Relaxed structures from a DFT study of these cases:
- interstitial F in IrAl (Pm-3m)
- F on Ir's site in IrAl (Pm-3m)
- F on Al's site in IrAl (Pm-3m)

They can include metastable forms and reference structures, such as a clean host or a free molecule. Learned potentials proposed many of the starting structures, and made any amorphous part.

A periodic cell (Al108FIr108), relaxed in r2SCAN:
217
Lattice="8.9818 8.9818 8.9818 -8.9818 8.9818 -8.9818 -8.9818 -8.9818 8.9818" pbc="T T T"
Ir -6.019 8.971 -5.978
Ir -8.982 8.753 -5.688
Al -4.5 7.484 -4.492
Al -4.509 10.471 -4.493
Al -10.503 7.413 -4.415
Al -7.461 7.413 -4.415
Ir -8.982 2.979 -2.981
Ir -11.984 5.972 -2.977
Ir -8.982 5.952 -2.954
Ir -5.98 5.972 -2.977
Ir -5.989 8.981 -2.983
Ir -2.997 8.984 -2.997
Ir -2.999 11.969 -2.999
Ir -8.982 8.971 -2.883
Al -10.485 1.493 -1.49
Al -7.479 1.493 -1.49
Al -10.484 4.475 -1.482
Al -7.48 4.475 -1.482
Al -4.489 4.496 -1.502
Al -10.48 7.477 -1.473
Al -7.483 7.477 -1.473
Al -4.492 7.49 -1.495
Al -4.496 10.48 -1.498
Al -4.492 13.469 -1.495
Ir -11.986 -0.001 0.001
Ir -8.982 0 0.005
Ir -5.977 -0.001 0.001
Ir -11.984 2.99 0.002
Ir -8.982 2.984 0.006
Ir -5.98 2.99 0.002
Ir -3.001 3.024 -0.027
Ir -8.982 5.973 0.012
Ir -5.985 5.986 0.005
Ir -2.994 6.001 -0.002
Ir -8.982 8.978 0.029
Ir -5.985 8.983 0.006
Ir -2.997 8.988 -0.002
Ir -2.997 11.97 -0.001
Ir -2.99 14.958 -0.002
Al -13.498 -1.492 1.497
Al -10.485 -1.494 1.497
Al -7.478 -1.494 1.497
Al -4.465 -1.492 1.497
F 0 1.088 1.497
Al -13.475 1.487 1.497
Al -10.485 1.492 1.497
Al -7.478 1.492 1.497
Al -4.489 1.487 1.497
Al -16.261 1.608 1.497
Al -1.702 1.608 1.497
Al -10.484 4.482 1.497
Al -7.48 4.482 1.497
Al -4.484 4.497 1.497
Al -1.472 4.522 1.497
Al 1.472 4.522 1.497
Al -10.479 7.481 1.497
Al -7.485 7.481 1.497
Al -4.489 7.488 1.497
Al -1.498 7.508 1.497
Al 1.498 7.508 1.497
Al -4.491 10.481 1.497
Al -1.497 10.479 1.497
Al 1.497 10.479 1.497
Al -4.486 13.473 1.497
Al -1.49 13.456 1.497
Al 1.49 13.456 1.497
Al -1.433 16.453 1.497
Al 1.433 16.453 1.497
Ir -11.981 -2.991 2.991
Ir -8.982 -2.985 2.988
Ir -5.982 -2.991 2.991
Ir -11.986 -0.001 2.992
Ir -8.982 0 2.989
Ir -5.977 -0.001 2.992
Ir -2.962 -0.01 3.003
Ir -11.984 2.99 2.992
Ir -8.982 2.984 2.988
Ir -5.98 2.99 2.992
Ir -3.001 3.024 3.021
Ir 3.001 3.024 3.021
Ir -8.982 5.973 2.982
Ir -5.985 5.986 2.989
Ir -2.994 6.001 2.996
Ir 2.994 6.001 2.996
Ir 0 6.065 2.997
Ir -8.982 8.978 2.965
Ir -5.985 8.983 2.988
Ir -2.997 8.988 2.996
Ir 0 9.003 3
Ir 2.997 8.988 2.996
Ir -2.997 11.97 2.995
Ir 0 11.951 3.002
Ir 2.997 11.97 2.995
Ir 0 14.883 3.014
Ir -2.99 14.958 2.996
Ir 2.99 14.958 2.996
Ir 0 3.154 3.088
Al -10.484 -1.49 4.483
Al -7.48 -1.49 4.483
Al -4.482 -1.497 4.49
Al -10.485 1.493 4.484
Al -7.479 1.493 4.484
Al -4.473 1.489 4.489
Al -1.445 1.498 4.495
Al 1.445 1.498 4.495
Al -10.484 4.475 4.476
Al -7.48 4.475 4.476
Al -4.489 4.496 4.496
Al -1.497 4.529 4.52
Al 1.497 4.529 4.52
Al 4.489 4.496 4.496
Al -10.48 7.477 4.467
Al -7.483 7.477 4.467
Al -4.492 7.49 4.489
Al -1.499 7.501 4.497
Al 1.499 7.501 4.497
Al -4.496 10.48 4.491
Al -1.499 10.477 4.497
Al 1.499 10.477 4.497
Al -4.492 13.469 4.489
Al -1.499 13.451 4.502
Al 1.499 13.451 4.502
Ir -8.982 5.952 5.948
Ir -8.982 8.971 5.877
Ir -11.978 -2.985 5.981
Ir -8.982 -2.973 5.971
Ir -5.986 -2.985 5.981
Ir -8.982 0.003 5.977
Ir -5.984 0.002 5.984
Ir -2.993 -0.001 5.999
Ir -8.982 2.979 5.975
Ir -5.983 2.987 5.983
Ir -2.988 2.994 5.994
Ir 0 3.009 6.03
Ir 2.988 2.994 5.994
Ir -11.984 5.972 5.971
Ir -5.98 5.972 5.971
Ir -2.996 5.996 5.995
Ir 0 6.008 6.005
Ir 2.996 5.996 5.995
Ir -5.989 8.981 5.977
Ir -2.997 8.984 5.991
Ir 0 8.985 5.999
Ir 2.997 8.984 5.991
Ir -2.999 11.969 5.993
Ir 2.999 11.969 5.993
Al -10.503 7.413 7.409
Al -7.461 7.413 7.409
Al -10.478 -4.453 7.456
Al -7.485 -4.453 7.456
Al -4.493 -4.486 7.479
Al -10.48 -1.481 7.478
Al -7.483 -1.481 7.478
Al -4.49 -1.492 7.487
Al -10.481 1.495 7.479
Al -7.483 1.495 7.479
Al -4.486 1.498 7.484
Al -1.493 1.499 7.501
Al 1.493 1.499 7.501
Al -10.48 4.469 7.474
Al -7.483 4.469 7.474
Al -4.49 4.487 7.487
Al -1.499 4.498 7.495
Al 1.499 4.498 7.495
Al -4.5 7.484 7.485
Al -1.502 7.492 7.493
Al 1.502 7.492 7.493
Al 4.5 7.484 7.485
Al -4.509 10.471 7.486
Al 4.509 10.471 7.486
Ir -8.982 8.753 8.682
Ir -8.982 -5.827 8.888
Ir -5.981 -5.958 8.955
Ir -5.988 -2.981 8.98
Ir -2.996 -2.996 8.987
Ir -8.982 -2.917 8.979
Ir -8.982 0.021 8.975
Ir -5.985 0.006 8.98
Ir -2.997 0.001 8.988
Ir -8.982 2.969 8.974
Ir -5.985 2.988 8.98
Ir -2.995 2.996 8.986
Ir 0 3.004 8.995
Ir 2.995 2.996 8.986
Ir -8.982 5.901 8.961
Ir -5.991 5.977 8.98
Ir -2.999 5.991 8.985
Ir 0 5.997 8.987
Ir 2.999 5.991 8.985
Ir -6.019 8.971 8.972
Ir 6.019 8.971 8.972
Al -4.498 -4.485 10.479
Al -4.493 -1.493 10.479
Al -4.49 1.499 10.479
Al -1.496 1.5 10.479
Al 1.496 1.5 10.479
Al -4.496 4.491 10.479
Al -1.499 4.498 10.479
Al 1.499 4.498 10.479
Ir -2.996 -2.996 11.971
Ir -2.997 0.001 11.97
Ir -2.995 2.996 11.972
Ir 0 3.004 11.963
Ir 2.995 2.996 11.972
Al -4.49 -1.492 13.471
Al -4.486 1.498 13.473
Al -1.493 1.499 13.456
Al 1.493 1.499 13.456
Al -4.49 4.487 13.471
Al -1.499 4.498 13.462
Al 1.499 4.498 13.462
Ir 0 3.009 14.927
Ir -2.993 -0.001 14.959
Ir -2.988 2.994 14.963
Ir 2.988 2.994 14.963
Al -1.445 1.498 16.462
Al 1.445 1.498 16.462

A periodic cell (Al108FIr107), relaxed in r2SCAN:
216
Lattice="8.9818 8.9818 8.9818 -8.9818 8.9818 -8.9818 -8.9818 -8.9818 8.9818" pbc="T T T"
Ir -8.983 5.985 -5.986
Ir -5.999 8.978 -6
Al -10.48 4.497 -4.496
Al -7.487 4.498 -4.498
Al -4.491 4.491 -4.491
Al -7.49 7.489 -4.492
Al -4.502 7.49 -4.503
Al -4.504 10.475 -4.506
Ir -11.978 2.991 -2.991
Ir -8.982 2.994 -2.994
Ir -5.99 2.995 -2.995
Ir -2.992 2.989 -2.988
Ir -8.984 5.983 -2.99
Ir -5.989 5.989 -2.994
Ir -2.998 5.994 -2.997
Ir -5.988 8.982 -2.994
Ir -2.997 8.985 -2.996
Ir -2.997 11.976 -2.997
Al -13.474 1.486 -1.487
Al -10.47 1.496 -1.497
Al -7.483 1.497 -1.497
Al -4.488 1.494 -1.492
Al -10.483 4.488 -1.497
Al -7.485 4.491 -1.498
Al -4.488 4.488 -1.496
Al -1.507 4.513 -1.503
Al -7.487 7.485 -1.495
Al -4.494 7.488 -1.5
Al -1.5 7.498 -1.498
Al -4.493 10.482 -1.5
Al -1.499 10.483 -1.498
Al -1.494 13.478 -1.494
Al -1.452 1.445 -1.435
Ir -11.895 -0.001 0
Ir -6.01 -0.001 0
Ir -3.028 0 0
Ir -11.977 2.994 0
Ir -8.98 2.996 0
Ir -5.992 2.998 0
Ir -3.006 3.004 0
Ir -0.056 3.146 0
Ir -8.985 5.984 0
Ir -5.991 5.99 0
Ir -3.003 6.001 0
Ir -0.001 6.069 0
Ir -5.987 8.983 0
Ir -3 8.989 0
Ir -0.002 9.003 0
Ir -2.998 11.977 0
Ir -0.001 11.954 0
Ir 0 14.935 0
Al -1.42 -1.42 1.425
Al -1.452 1.445 1.435
Al 1.388 1.388 1.396
Al -7.481 -1.499 1.498
Al -4.486 -1.494 1.494
Al -13.474 1.486 1.487
Al -10.47 1.496 1.497
Al -7.483 1.497 1.497
Al -4.488 1.494 1.492
Al -10.483 4.488 1.497
Al -7.485 4.491 1.498
Al -4.488 4.488 1.496
Al -1.507 4.513 1.503
Al 1.486 4.49 1.487
Al -7.487 7.485 1.495
Al -4.494 7.488 1.5
Al -1.5 7.498 1.498
Al 1.496 7.494 1.497
Al -4.493 10.482 1.5
Al -1.499 10.483 1.498
Al 1.497 10.481 1.497
Al -1.494 13.478 1.494
Ir -11.969 -2.998 2.997
Ir -8.979 -2.997 2.996
Ir -5.988 -2.997 2.997
Ir -2.987 -2.987 2.987
Ir -11.97 -0.001 2.997
Ir -8.977 -0.001 2.997
Ir -5.988 -0.001 2.997
Ir -2.996 -0.001 2.995
Ir -11.978 2.991 2.991
Ir -8.982 2.994 2.994
Ir -5.99 2.995 2.995
Ir -2.992 2.989 2.988
Ir -0.004 2.983 2.981
Ir 2.978 2.978 2.98
Ir -8.984 5.983 2.99
Ir -5.989 5.989 2.994
Ir -2.998 5.994 2.997
Ir -0.001 5.994 2.997
Ir 2.991 5.985 2.991
Ir -5.988 8.982 2.994
Ir -2.997 8.985 2.996
Ir -0.001 8.986 2.997
Ir 2.994 8.981 2.994
Ir -2.997 11.976 2.997
Ir -0.001 11.975 2.997
Ir 2.995 11.974 2.995
Ir 2.989 14.971 2.988
Ir -0.017 -0.017 3.058
Al -10.473 -4.502 4.503
Al -7.489 -4.504 4.506
Al -4.496 -4.496 4.497
Al -10.478 -1.497 4.491
Al -7.482 -1.499 4.492
Al -4.485 -1.498 4.486
Al -1.499 -1.499 4.496
Al -10.48 1.499 4.49
Al -7.483 1.499 4.491
Al -4.484 1.494 4.484
Al -1.493 1.491 4.49
Al 1.486 1.486 4.481
Al -10.48 4.497 4.496
Al -7.487 4.498 4.498
Al -4.491 4.491 4.491
Al -1.492 4.48 4.479
Al 1.493 4.477 4.476
Al 4.486 4.486 4.485
Al -7.49 7.489 4.492
Al -4.502 7.49 4.503
Al -1.497 7.485 4.491
Al 1.499 7.483 4.49
Al 4.497 7.483 4.496
Al -4.504 10.475 4.506
Al -1.499 10.481 4.492
Al 1.499 10.481 4.491
Al 4.498 10.476 4.498
Ir -8.986 -5.999 6
Ir -8.983 -2.988 5.985
Ir -5.991 -2.996 5.991
Ir -2.999 -2.999 5.992
Ir -8.983 0.005 5.984
Ir -5.988 0 5.987
Ir -2.999 -0.002 5.992
Ir -0.002 -0.002 6.03
Ir -8.982 2.994 5.985
Ir -5.987 2.992 5.987
Ir -2.993 2.992 5.988
Ir 0.001 2.994 5.988
Ir 2.992 2.992 5.985
Ir -8.983 5.985 5.986
Ir -5.993 5.99 5.993
Ir -2.988 5.984 5.985
Ir 0.003 5.985 5.986
Ir 2.994 5.985 5.985
Ir 5.995 5.995 5.994
Ir -5.999 8.978 6
Ir -2.988 8.981 5.985
Ir 0.005 8.981 5.984
Ir 2.994 8.981 5.985
Ir 5.985 8.981 5.986
Al -7.496 -4.492 7.494
Al -4.511 -4.511 7.492
Al -7.486 -1.488 7.485
Al -4.494 -1.501 7.485
Al -1.5 -1.5 7.488
Al -7.485 1.499 7.485
Al -4.491 1.497 7.484
Al -1.497 1.495 7.487
Al 1.496 1.496 7.486
Al -7.488 4.494 7.49
Al -4.494 4.494 7.486
Al -1.494 4.487 7.482
Al 1.5 4.489 7.482
Al 4.498 4.498 7.484
Al -7.537 7.53 7.547
Al -4.468 7.474 7.479
Al -1.484 7.482 7.484
Al 1.501 7.483 7.484
Al 4.496 7.488 7.488
F -8.611 -8.611 8.982
Ir -6.025 -6.025 8.982
Ir -5.988 -2.995 8.982
Ir -2.999 -2.999 8.982
Ir -5.985 0.002 8.982
Ir -2.998 -0.003 8.982
Ir -0.002 -0.002 8.982
Ir -5.984 2.99 8.982
Ir -2.992 2.99 8.982
Ir 0.001 2.995 8.982
Ir 2.995 2.995 8.982
Ir -5.978 5.976 8.982
Ir -2.98 5.978 8.982
Ir 0.007 5.982 8.982
Ir 2.995 5.984 8.982
Ir 5.991 5.991 8.982
Ir -5.836 8.925 8.982
Ir 0.021 8.98 8.982
Al -7.537 7.53 10.416
Al -4.511 -4.511 10.471
Al -4.494 -1.501 10.479
Al -1.5 -1.5 10.475
Al -4.491 1.497 10.48
Al -1.497 1.495 10.477
Al 1.496 1.496 10.477
Al -7.488 4.494 10.473
Al -4.494 4.494 10.478
Al -1.494 4.487 10.481
Al 1.5 4.489 10.482
Al 4.498 4.498 10.479
Al -4.468 7.474 10.485
Al -1.484 7.482 10.48
Ir -0.002 -0.002 11.934
Ir -2.999 -2.999 11.972
Ir -2.999 -0.002 11.972
Ir -2.993 2.992 11.976
Ir 0.001 2.994 11.976
Ir 2.992 2.992 11.978
Al -1.499 -1.499 13.467
Al -1.493 1.491 13.474
Al 1.486 1.486 13.483
Ir -0.017 -0.017 14.906
Ir 2.978 2.978 14.983
Al -1.42 -1.42 16.539
Al 1.388 1.388 16.567

A periodic cell (Al107FIr108), relaxed in r2SCAN:
216
Lattice="8.9818 8.9818 8.9818 -8.9818 8.9818 -8.9818 -8.9818 -8.9818 8.9818" pbc="T T T"
Al -7.485 7.553 -7.485
Ir -5.943 8.937 -5.943
Al -10.477 4.494 -4.493
Al -4.493 4.494 -4.493
Al -7.485 7.496 -4.502
Al -4.503 7.496 -4.503
Al -4.502 10.479 -4.502
Ir -11.976 2.993 -2.994
Ir -8.982 2.994 -2.994
Ir -5.988 2.994 -2.994
Ir -2.994 2.993 -2.994
Ir -8.981 5.988 -2.994
Ir -5.988 5.988 -2.994
Ir -2.994 5.988 -2.994
Ir -5.992 8.986 -2.973
Ir -2.994 8.982 -2.994
Ir -2.994 11.975 -2.994
Al -13.484 1.497 -1.486
Al -10.479 1.497 -1.494
Al -7.485 1.497 -1.498
Al -4.49 1.497 -1.494
Al -1.486 1.497 -1.486
Al -10.482 4.489 -1.495
Al -7.485 4.493 -1.499
Al -4.488 4.489 -1.495
Al -1.485 4.479 -1.485
Al -7.485 7.487 -1.498
Al -4.493 7.486 -1.5
Al -1.495 7.482 -1.495
Al -4.494 10.479 -1.498
Al -1.499 10.479 -1.499
Al -1.495 13.476 -1.495
Ir -11.955 0.005 0.005
Ir -3.015 0.005 0.005
Ir -11.955 2.989 0.005
Ir -8.975 2.995 -0.001
Ir -5.995 2.995 -0.001
Ir -3.015 2.989 0.005
Ir -0.044 3.038 -0.044
Ir -8.982 5.988 0
Ir -5.988 5.988 0
Ir -2.994 5.988 0.001
Ir 0.005 6.009 0.005
Ir -5.987 8.981 0.007
Ir -2.994 8.982 0
Ir -0.001 8.989 -0.001
Ir -2.994 11.975 0
Ir -0.001 11.968 -0.001
Ir 0.005 14.949 0.005
Al -13.484 -1.486 1.497
Al -10.479 -1.494 1.497
Al -7.485 -1.498 1.497
Al -4.49 -1.494 1.497
Al -1.486 -1.486 1.497
Al -13.541 1.497 1.497
Al -10.477 1.497 1.497
Al -7.485 1.497 1.497
Al -4.492 1.497 1.497
Al -1.429 1.497 1.497
F 1.497 1.497 1.497
Al 1.497 4.423 1.497
Al -10.479 4.488 1.497
Al -7.485 4.492 1.497
Al -4.49 4.488 1.497
Al -1.486 4.48 1.497
Al -7.485 7.484 1.497
Al -4.489 7.483 1.497
Al -1.494 7.484 1.497
Al 1.497 7.486 1.497
Al -4.49 10.479 1.497
Al -1.498 10.479 1.497
Al 1.497 10.479 1.497
Al -1.494 13.473 1.497
Al 1.497 13.471 1.497
Ir -11.976 -2.994 2.993
Ir -8.982 -2.994 2.994
Ir -5.988 -2.994 2.994
Ir -2.994 -2.994 2.993
Ir -11.955 0.005 2.989
Ir -8.975 -0.001 2.995
Ir -5.995 -0.001 2.995
Ir -3.015 0.005 2.989
Ir -0.044 -0.044 3.038
Ir -11.955 2.989 2.989
Ir -8.975 2.995 2.995
Ir -5.995 2.995 2.995
Ir -3.015 2.989 2.989
Ir -0.044 3.038 3.038
Ir 3.038 3.038 3.038
Ir -8.982 5.988 2.994
Ir -5.988 5.988 2.994
Ir -2.994 5.988 2.993
Ir 0.005 6.009 2.989
Ir 2.989 6.009 2.989
Ir -5.987 8.981 2.987
Ir -2.994 8.982 2.994
Ir -0.001 8.989 2.995
Ir 2.995 8.989 2.995
Ir -2.994 11.975 2.994
Ir -0.001 11.968 2.995
Ir 2.995 11.968 2.995
Ir 0.005 14.949 2.989
Ir 2.989 14.949 2.989
Al 1.497 1.497 4.423
Al -10.477 -4.493 4.494
Al -4.493 -4.493 4.494
Al -10.482 -1.495 4.489
Al -7.485 -1.499 4.493
Al -4.488 -1.495 4.489
Al -1.485 -1.485 4.479
Al -10.479 1.497 4.488
Al -7.485 1.497 4.492
Al -4.49 1.497 4.488
Al -1.486 1.497 4.48
Al -10.482 4.489 4.489
Al -7.485 4.493 4.493
Al -4.488 4.489 4.489
Al -1.485 4.479 4.479
Al 1.497 4.48 4.48
Al 4.479 4.479 4.479
Al -7.485 7.487 4.491
Al -4.493 7.486 4.494
Al -1.495 7.482 4.489
Al 1.497 7.484 4.488
Al 4.489 7.482 4.489
Al -4.494 10.479 4.491
Al -1.499 10.479 4.493
Al 1.497 10.479 4.492
Al 4.493 10.479 4.493
Al 1.497 13.473 4.488
Ir -8.981 -2.994 5.988
Ir -5.988 -2.994 5.988
Ir -2.994 -2.994 5.988
Ir -8.982 0 5.988
Ir -5.988 0 5.988
Ir -2.994 0.001 5.988
Ir 0.005 0.005 6.009
Ir -8.982 2.994 5.988
Ir -5.988 2.994 5.988
Ir -2.994 2.993 5.988
Ir 0.005 2.989 6.009
Ir 2.989 2.989 6.009
Ir -8.981 5.988 5.988
Ir -5.988 5.988 5.988
Ir -2.994 5.988 5.988
Ir 0.001 5.988 5.988
Ir 2.993 5.988 5.988
Ir 5.988 5.988 5.988
Ir -5.992 8.986 5.967
Ir -2.994 8.982 5.988
Ir 0 8.982 5.988
Ir 2.994 8.982 5.988
Ir 5.988 8.982 5.988
Al -7.485 -4.502 7.496
Al -4.503 -4.503 7.496
Al -7.485 -1.498 7.487
Al -4.493 -1.5 7.486
Al -1.495 -1.495 7.482
Al -7.485 1.497 7.484
Al -4.489 1.497 7.483
Al -1.494 1.497 7.484
Al 1.497 1.497 7.486
Al -7.485 4.491 7.487
Al -4.493 4.494 7.486
Al -1.495 4.489 7.482
Al 1.497 4.488 7.484
Al 4.489 4.489 7.482
Al -7.485 7.496 7.496
Al -4.503 7.496 7.496
Al -1.5 7.486 7.486
Al 1.497 7.483 7.483
Al 4.494 7.486 7.486
Al 7.496 7.496 7.496
Al -7.485 -7.485 7.553
Ir -5.943 -5.943 8.937
Ir -5.943 8.937 8.937
Ir 8.937 8.937 8.937
Ir -5.992 -2.973 8.986
Ir -2.994 -2.994 8.982
Ir -5.987 0.007 8.981
Ir -2.994 0 8.982
Ir -0.001 -0.001 8.989
Ir -5.987 2.987 8.981
Ir -2.994 2.994 8.982
Ir -0.001 2.995 8.989
Ir 2.995 2.995 8.989
Ir -5.992 5.967 8.986
Ir -2.994 5.988 8.982
Ir 0 5.988 8.982
Ir 2.994 5.988 8.982
Ir 5.988 5.988 8.982
Ir 0.007 8.981 8.981
Ir 2.987 8.981 8.981
Al -4.502 -4.502 10.479
Al -4.494 -1.498 10.479
Al -1.499 -1.499 10.479
Al -4.49 1.497 10.479
Al -1.498 1.497 10.479
Al 1.497 1.497 10.479
Al -4.494 4.491 10.479
Al -1.499 4.493 10.479
Al 1.497 4.492 10.479
Al 4.493 4.493 10.479
Ir -2.994 -2.994 11.975
Ir -2.994 0 11.975
Ir -0.001 -0.001 11.968
Ir -2.994 2.994 11.975
Ir -0.001 2.995 11.968
Ir 2.995 2.995 11.968
Al -1.495 -1.495 13.476
Al -1.494 1.497 13.473
Al 1.497 1.497 13.471
Al 1.497 4.488 13.473
Ir 0.005 0.005 14.949
Ir 0.005 2.989 14.949
Ir 2.989 2.989 14.949
